Relaxed structures from a DFT study of these cases:
- the reaction Si(OCH3)2* + CH3OH(g) → Si(OCH3)3* + H* (on O) at a top Si atom (originally bonded to 4 O) on amorphous SiO2 with 1.4 free OH per nm²
- a top Si atom (originally bonded to 4 O) carrying 2 OCH3 (the surface has 2 H on its O atoms) on amorphous SiO2 with 1.4 free OH per nm²
- a top Si atom (originally bonded to 4 O) carrying 3 OCH3 (the surface has 3 H on its O atoms) on amorphous SiO2 with 1.4 free OH per nm²

They can include metastable forms and reference structures, such as a clean host or a free molecule. Learned potentials proposed many of the starting structures, and made any amorphous part.

A slab (C3H20O61Si29), relaxed in r2SCAN+rVV10 with the first 34 atoms held:
113
Lattice="12.0481 0 0 -0.1842 12.0409 0 0 0 30" pbc="T T F"
H 6.495 8.504 6
H 1.397 2.37 6.221
H 5.891 4.253 6.189
H 11.44 11.547 6.235
O 0.269 11.591 6.618
O 0.771 2.226 6.933
O 8.161 3.645 7.092
H 10.633 4.226 7.212
Si 6.606 3.958 7.436
Si 6.571 8.685 7.449
Si 0.771 0.764 7.654
O 7.192 10.182 7.744
H 2.94 4.14 7.884
Si 9.444 3.98 8.027
O 5.941 2.668 8.148
O 7.549 7.546 8.092
O 5.076 8.57 8.086
O 2.237 0.405 8.21
O 6.488 5.182 8.481
O 9.145 0.083 8.704
O 11.695 0.874 8.784
O 9.067 5.368 8.81
O 3.884 10.753 8.875
O 9.703 2.679 8.951
Si 7.654 6.183 8.968
Si 7.948 10.878 9.001
Si 3.326 0.06 9.346
Si 10.2 1.178 9.301
Si 4.285 9.267 9.312
O 8.806 9.659 9.647
O 2.968 8.441 9.835
O 6.863 11.426 10.101
O 5.329 9.28 10.562
O 2.308 11.819 10.685
Si 2.999 4.284 9.372
O 4.474 1.139 9.649
Si 5.347 2.483 9.615
O 3.061 5.876 9.559
O 4.365 3.69 10.02
O 1.768 3.64 10.23
O 6.7 2.507 10.471
O 7.36 6.421 10.546
Si 2.895 7.049 10.627
O 10.363 1.048 10.887
Si 9.15 9.492 11.264
O 1.471 6.912 11.352
Si 7.646 2.496 11.748
O 9.095 3.21 11.682
O 4.153 7.101 11.661
O 10.606 10.037 11.683
Si 7.098 11.582 11.692
O 11.736 3.121 11.765
Si 1.285 3.323 11.757
O 9.022 7.947 11.79
Si 5.058 8.427 11.942
O 8.045 0.936 12.022
Si 10.401 2.251 11.979
Si 7.704 7.001 12.01
O 8.034 10.335 12.086
Si 2.014 0.28 12.166
O 1.993 1.927 12.254
O 6.468 7.92 12.548
O 0.346 11.779 12.535
H 10.842 6.778 12.572
O 1.576 4.649 12.705
O 11.414 6.023 12.75
Si 0.973 6.193 12.718
O 5.813 11.721 12.664
O 6.754 3.081 12.931
O 4.27 9.368 12.961
Si 11.277 10.691 13.031
O 7.932 5.865 13.142
O 2.886 11.697 13.238
O 10.341 1.584 13.424
O 0.05 9.474 13.752
O 1.477 7.192 13.911
Si 3.623 10.446 13.973
O 10.12 11.288 14.008
H 11.644 3.97 14.296
Si 6.054 12.012 14.287
Si 9.298 0.635 14.357
Si 7.004 2.709 14.492
O 7.663 11.751 14.535
Si 1.166 8.652 14.611
Si 7.768 5.529 14.739
O 5.922 1.506 14.788
O 8.451 2.09 14.774
O 2.498 9.59 14.782
H 0.304 2.455 14.88
H 6.736 7.498 14.946
O 4.861 11.048 14.888
C -0.039 3.444 15.177
O 6.902 4.194 15.156
O 9.268 5.287 15.315
O 7.081 6.786 15.49
H 0.781 4.002 15.631
O 10.102 0.811 15.968
H 10.868 0.228 16.052
H 10.368 1.788 16.117
O 10.934 3.28 16.133
O 0.623 8.363 16.109
H 0.007 7.623 16.205
Si 10.108 4.658 16.532
O 11.198 5.817 16.918
H 7.281 4.922 17.739
O 9.219 4.169 17.785
H 0.61 4.698 17.916
C 0.029 5.617 18.034
H 0.71 6.465 18.076
C 8.175 4.955 18.364
H 8.484 5.997 18.49
H 11.508 5.559 18.964
H 7.946 4.531 19.34

A slab (C3H20O61Si29), relaxed in r2SCAN+rVV10 with the first 34 atoms held:
113
Lattice="12.0481 0 0 -0.1842 12.0409 0 0 0 30" pbc="T T F"
H 6.495 8.504 6
H 1.397 2.37 6.221
H 5.891 4.253 6.189
H 11.44 11.547 6.235
O 0.269 11.591 6.618
O 0.771 2.226 6.933
O 8.161 3.645 7.092
H 10.633 4.226 7.212
Si 6.606 3.958 7.436
Si 6.571 8.685 7.449
Si 0.771 0.764 7.654
O 7.192 10.182 7.744
H 2.94 4.14 7.884
Si 9.444 3.98 8.027
O 5.941 2.668 8.148
O 7.549 7.546 8.092
O 5.076 8.57 8.086
O 2.237 0.405 8.21
O 6.488 5.182 8.481
O 9.145 0.083 8.704
O 11.695 0.874 8.784
O 9.067 5.368 8.81
O 3.884 10.753 8.875
O 9.703 2.679 8.951
Si 7.654 6.183 8.968
Si 7.948 10.878 9.001
Si 3.326 0.06 9.346
Si 10.2 1.178 9.301
Si 4.285 9.267 9.312
O 8.806 9.659 9.647
O 2.968 8.441 9.835
O 6.863 11.426 10.101
O 5.329 9.28 10.562
O 2.308 11.819 10.685
Si 2.994 4.283 9.371
Si 5.347 2.485 9.616
O 3.052 5.874 9.562
O 4.477 1.138 9.651
O 4.359 3.687 10.021
O 1.757 3.629 10.22
O 6.704 2.523 10.47
O 7.353 6.403 10.546
Si 2.884 7.049 10.63
O 10.394 1.071 10.887
Si 9.148 9.488 11.265
O 1.46 6.894 11.355
Si 7.655 2.502 11.743
O 9.108 3.223 11.688
O 4.138 7.106 11.666
O 10.602 10.043 11.68
Si 7.106 11.589 11.69
O 11.729 3.186 11.804
Si 1.3 3.326 11.759
O 8.993 7.954 11.766
Si 5.056 8.427 11.943
O 8.066 0.944 12.001
Si 10.413 2.259 11.988
Si 7.702 7.001 12.007
O 8.037 10.344 12.088
Si 2.009 0.272 12.165
O 1.977 1.921 12.249
H 10.953 5.449 12.396
O 0.339 11.783 12.527
O 6.457 7.905 12.551
O 1.638 4.645 12.692
Si 1.005 6.186 12.744
O 5.822 11.749 12.661
O 6.766 3.073 12.933
O 11.448 6.096 12.906
O 4.275 9.382 12.955
Si 11.279 10.684 13.027
O 7.944 5.857 13.132
O 2.881 11.699 13.241
O 10.352 1.592 13.431
O 0.071 9.492 13.757
O 1.504 7.2 13.915
Si 3.626 10.449 13.975
O 10.124 11.29 14.004
Si 6.059 12.022 14.287
Si 9.309 0.63 14.36
H 11.809 3.918 14.405
Si 7.018 2.712 14.495
O 7.669 11.756 14.532
Si 1.173 8.657 14.613
Si 7.83 5.511 14.731
O 5.935 1.514 14.801
O 8.464 2.088 14.786
O 2.51 9.591 14.791
O 4.867 11.057 14.884
H 0.314 2.33 14.958
H 6.862 7.508 15.025
O 6.924 4.2 15.151
O 9.337 5.175 15.241
C 0.035 3.332 15.28
O 7.226 6.778 15.531
H 0.871 3.806 15.795
O 10.113 0.796 15.972
H 10.861 0.19 16.059
H 10.406 1.775 16.12
O 0.625 8.363 16.108
O 10.952 3.223 16.178
H 0.007 7.624 16.194
Si 10.144 4.642 16.525
O 11.256 5.779 16.875
H 8.413 2.478 17.463
H 7.275 3.788 17.841
O 9.261 4.355 17.835
C 0.035 5.638 18.038
H 0.832 6.376 17.97
C 8.256 3.372 18.071
H 0.475 4.638 18.088
H 11.496 5.813 18.941
H 8.297 3.099 19.125

A slab (C3H20O61Si29), relaxed in r2SCAN+rVV10 with the first 34 atoms held:
113
Lattice="12.0481 0 0 -0.1842 12.0409 0 0 0 30" pbc="T T F"
H 6.495 8.504 6
H 1.397 2.37 6.221
H 5.891 4.253 6.189
H 11.44 11.547 6.235
O 0.269 11.591 6.618
O 0.771 2.226 6.933
O 8.161 3.645 7.092
H 10.633 4.226 7.212
Si 6.606 3.958 7.436
Si 6.571 8.685 7.449
Si 0.771 0.764 7.654
O 7.192 10.182 7.744
H 2.94 4.14 7.884
Si 9.444 3.98 8.027
O 5.941 2.668 8.148
O 7.549 7.546 8.092
O 5.076 8.57 8.086
O 2.237 0.405 8.21
O 6.488 5.182 8.481
O 9.145 0.083 8.704
O 11.695 0.874 8.784
O 9.067 5.368 8.81
O 3.884 10.753 8.875
O 9.703 2.679 8.951
Si 7.654 6.183 8.968
Si 7.948 10.878 9.001
Si 3.326 0.06 9.346
Si 10.2 1.178 9.301
Si 4.285 9.267 9.312
O 8.806 9.659 9.647
O 2.968 8.441 9.835
O 6.863 11.426 10.101
O 5.329 9.28 10.562
O 2.308 11.819 10.685
Si 2.999 4.283 9.372
O 4.476 1.137 9.65
Si 5.349 2.481 9.615
O 3.058 5.874 9.562
O 4.363 3.685 10.023
O 1.76 3.635 10.224
O 6.715 2.503 10.453
O 7.353 6.401 10.548
Si 2.885 7.049 10.629
O 10.394 1.076 10.889
Si 9.146 9.486 11.267
O 1.46 6.894 11.352
Si 7.653 2.498 11.734
O 9.102 3.226 11.685
O 4.137 7.106 11.668
O 10.6 10.039 11.689
Si 7.106 11.588 11.69
O 11.725 3.196 11.797
Si 1.296 3.331 11.76
O 8.991 7.951 11.767
Si 5.055 8.426 11.942
O 8.068 0.941 12.008
Si 10.411 2.268 11.987
Si 7.701 6.997 12.01
O 8.033 10.34 12.089
Si 2.006 0.275 12.164
O 1.97 1.923 12.248
H 10.947 5.452 12.379
O 0.339 11.779 12.528
O 6.454 7.901 12.554
O 1.63 4.648 12.697
Si 0.996 6.188 12.738
O 5.819 11.746 12.656
O 6.739 3.071 12.903
O 11.437 6.102 12.891
O 4.275 9.383 12.952
Si 11.269 10.694 13.035
O 7.938 5.854 13.139
O 2.886 11.709 13.235
O 10.35 1.616 13.437
O 0.051 9.507 13.788
O 1.487 7.204 13.913
Si 3.626 10.456 13.966
O 10.111 11.312 13.998
Si 6.05 12.024 14.281
Si 9.294 0.655 14.354
Si 6.976 2.72 14.469
H 11.711 4.076 14.492
O 7.659 11.773 14.535
Si 1.171 8.664 14.61
Si 7.757 5.517 14.736
O 5.905 1.515 14.782
O 8.432 2.114 14.759
O 2.504 9.601 14.774
O 4.864 11.055 14.881
H 0.323 2.51 14.992
H 6.72 7.482 14.954
O 6.836 4.205 15.119
C -0.036 3.474 15.348
O 9.225 5.178 15.335
O 7.128 6.8 15.494
H 0.745 3.982 15.912
O 10.084 0.823 15.966
H 10.83 0.215 16.055
H 10.38 1.807 16.117
O 0.652 8.358 16.116
O 10.873 3.24 16.209
H 0.274 7.484 16.255
Si 9.944 4.545 16.64
O 10.971 5.649 17.244
H 9.865 7.421 17.272
H 8.092 2.251 17.353
H 6.958 3.584 17.666
O 8.954 4.093 17.816
C 10.45 6.788 17.944
C 7.91 3.141 17.959
H 11.294 7.357 18.328
H 9.822 6.468 18.778
H 7.865 2.854 19.009

A slab (C3H20O61Si29), relaxed in r2SCAN+rVV10 with the first 34 atoms held:
113
Lattice="12.0481 0 0 -0.1842 12.0409 0 0 0 30" pbc="T T F"
H 6.495 8.504 6
H 1.397 2.37 6.221
H 5.891 4.253 6.189
H 11.44 11.547 6.235
O 0.269 11.591 6.618
O 0.771 2.226 6.933
O 8.161 3.645 7.092
H 10.633 4.226 7.212
Si 6.606 3.958 7.436
Si 6.571 8.685 7.449
Si 0.771 0.764 7.654
O 7.192 10.182 7.744
H 2.94 4.14 7.884
Si 9.444 3.98 8.027
O 5.941 2.668 8.148
O 7.549 7.546 8.092
O 5.076 8.57 8.086
O 2.237 0.405 8.21
O 6.488 5.182 8.481
O 9.145 0.083 8.704
O 11.695 0.874 8.784
O 9.067 5.368 8.81
O 3.884 10.753 8.875
O 9.703 2.679 8.951
Si 7.654 6.183 8.968
Si 7.948 10.878 9.001
Si 3.326 0.06 9.346
Si 10.2 1.178 9.301
Si 4.285 9.267 9.312
O 8.806 9.659 9.647
O 2.968 8.441 9.835
O 6.863 11.426 10.101
O 5.329 9.28 10.562
O 2.308 11.819 10.685
Si 2.904 4.277 9.381
Si 5.317 2.519 9.621
O 2.979 5.868 9.583
O 4.488 1.137 9.651
O 4.272 3.677 10.004
O 1.667 3.639 10.255
O 7.366 6.443 10.546
O 6.604 2.714 10.563
Si 2.88 7.056 10.643
O 10.408 1.054 10.898
Si 9.187 9.497 11.249
O 1.48 6.948 11.416
O 9.141 3.242 11.638
O 10.701 9.951 11.589
Si 7.671 2.565 11.741
O 4.16 7.107 11.657
Si 7.141 11.625 11.668
O 8.041 1.001 11.825
Si 1.267 3.307 11.818
O 9.014 7.97 11.812
Si 5.042 8.449 11.932
Si 10.35 2.206 12.048
O 11.737 3.025 12.005
Si 7.68 7.04 12.012
O 8.139 10.423 12.083
Si 2.065 0.293 12.171
O 2.05 1.931 12.252
O 6.475 8.016 12.521
O 0.396 11.765 12.505
H 10.932 6.847 12.628
O 5.86 11.776 12.642
O 1.602 4.645 12.724
Si 1.036 6.195 12.786
O 11.473 6.089 12.874
Si 11.436 10.563 12.916
O 4.28 9.401 12.952
O 6.986 3.073 13.069
O 7.786 5.944 13.19
O 2.932 11.72 13.248
O 10.023 1.553 13.5
O 0.238 9.365 13.603
O 10.267 11.081 13.912
O 1.643 7.146 13.977
Si 3.687 10.482 13.988
Si 6.27 0.071 14.248
Si 9.537 0.289 14.431
O 7.719 11.956 14.443
H 6.287 7.72 14.549
Si 1.303 8.63 14.598
Si 6.782 2.931 14.654
O 5.886 1.567 14.789
Si 7.252 5.74 14.75
H 9.258 8.786 14.808
O 2.592 9.607 14.815
O 4.949 11.091 14.864
O 6.27 4.442 14.986
H 11.38 5.042 15.236
O 6.488 7.078 15.237
O 8.112 2.669 15.558
H 1.06 4.777 15.582
O 8.543 5.392 15.672
H 8.565 3.508 15.767
H 9.231 6.087 15.799
C 9.447 8.633 15.872
O 9.964 0.524 15.97
C 0.066 4.869 16.026
O 10.218 7.43 16.041
O 0.644 8.411 16.046
H 9.979 9.503 16.26
H 9.404 1.177 16.405
H 8.497 8.519 16.394
H 11.873 3.938 16.539
Si 11.658 7.452 16.843
O 0.066 5.917 16.989
O 11.515 8.114 18.305
H 9.627 7.54 18.974
C 10.67 7.551 19.304
H 10.978 6.531 19.546
H 10.751 8.171 20.195
